Relaxed surfaces of NbTaN2 (Imm2)

Miller indices refer to the conventional cell with roughly a = 2.9 Å, b = 5.8 Å, c = 5.1 Å. A slab's termination, or an adsorbate's site, needn't be the most stable one. Unless it was free, the lattice is the bulk crystal's, which may come from another functional.

A (001) slab (12 N, 6 Nb and 6 Ta atoms), relaxed in r2SCAN with the first 8 atoms held:
24
Lattice="2.9443 0 0 0 5.7617 0 0 0 28.5046" pbc="T T F"
Nb 0 0 12.559
Ta 0 2.881 12.55
N 1.472 1.449 13.404
N 1.472 4.313 13.404
Ta 1.472 0 15.1
Nb 1.472 2.881 15.109
N 0 1.432 15.954
N 0 4.33 15.954
Nb 0 0 7.441
Ta 0 2.881 7.479
N 1.472 1.446 8.307
N 1.472 4.315 8.307
Ta 1.472 0 9.984
Nb 1.472 2.881 10.005
N 0 1.43 10.847
N 0 4.332 10.847
Nb 0 0 17.666
Ta 0 2.881 17.665
N 1.472 1.454 18.505
N 1.472 4.307 18.505
Ta 1.472 0 20.26
Nb 1.472 2.881 20.281
N 0 1.421 20.861
N 0 4.34 20.861

A (101) slab (12 N, 6 Nb and 6 Ta atoms), relaxed in r2SCAN with the first 8 atoms held:
24
Lattice="4.1194 0 0 0.0901 4.1184 0 0 0 28.5017" pbc="T T F"
N 3.118 1.024 12.55
N 1.092 3.095 12.55
Nb 1.056 1.033 13.402
Ta 3.155 3.087 13.398
N 4.159 2.066 15.1
N 2.156 4.113 15.1
Ta 2.103 2.057 15.948
Nb 0.003 0.003 15.952
N 3.113 1.031 7.645
N 1.099 3.089 7.645
Ta 1.052 1.03 8.235
Nb 3.159 3.091 8.236
N 2.054 0.007 10
N 0.052 2.053 10
Nb 2.108 2.062 10.842
Ta 4.208 4.117 10.837
N 3.106 1.037 17.657
N 1.104 3.083 17.657
Ta 1.051 1.029 18.506
Nb 3.16 3.091 18.511
N 2.054 0.007 20.2
N 0.052 2.054 20.2
Ta 4.205 4.114 20.967
Nb 2.11 2.065 21.117

A (011) slab (8 N, 4 Nb and 4 Ta atoms), relaxed in r2SCAN with the first 6 atoms held:
16
Lattice="2.9443 0 0 1.4722 3.8474 0 0 0 28.5822" pbc="T T F"
Ta 2.944 3.094 11.579
N 1.472 3.6 13.167
Nb 1.472 1.398 13.494
N 2.944 1.922 15.088
Ta 1.472 3.56 15.397
N 1.472 0.219 16.986
N 2.944 1.132 7.516
Ta 1.472 2.559 7.794
N 2.944 3.134 9.342
Nb 2.944 0.941 9.664
N 1.472 1.462 11.271
Nb 2.944 1.867 17.312
N 1.472 2.37 18.932
Ta 1.472 0.175 19.224
N 2.944 0.638 20.738
Nb 1.472 2.336 21.105

A (013) slab (14 N, 7 Nb and 7 Ta atoms), relaxed in r2SCAN with the first 10 atoms held:
28
Lattice="2.9443 0 0 1.4722 9.0109 0 0 0 25.9078" pbc="T T F"
N 2.944 3.19 11.125
Nb 1.472 7.566 11.535
N 2.944 5.937 11.936
Ta 2.944 1.321 12.342
N 2.944 8.717 12.756
Nb 2.944 4.082 13.165
N 1.472 2.453 13.566
Ta 2.944 6.847 13.972
N 1.472 5.232 14.386
Nb 1.472 0.597 14.796
Ta 2.944 2.597 7.607
N 1.472 1.206 7.948
Nb 2.944 5.496 8.268
N 1.472 3.87 8.66
Ta 2.944 8.316 9.035
N 1.472 6.697 9.478
Nb 1.472 2.045 9.947
N 2.944 0.392 10.305
Ta 1.472 4.816 10.698
N 1.472 7.965 15.192
Ta 1.472 3.372 15.574
N 2.944 1.757 15.989
Nb 1.472 6.119 16.501
N 2.944 4.429 16.793
Ta 1.472 8.877 17.257
N 2.944 7.331 17.458
Nb 2.944 2.622 17.962
N 1.472 1.105 18.21
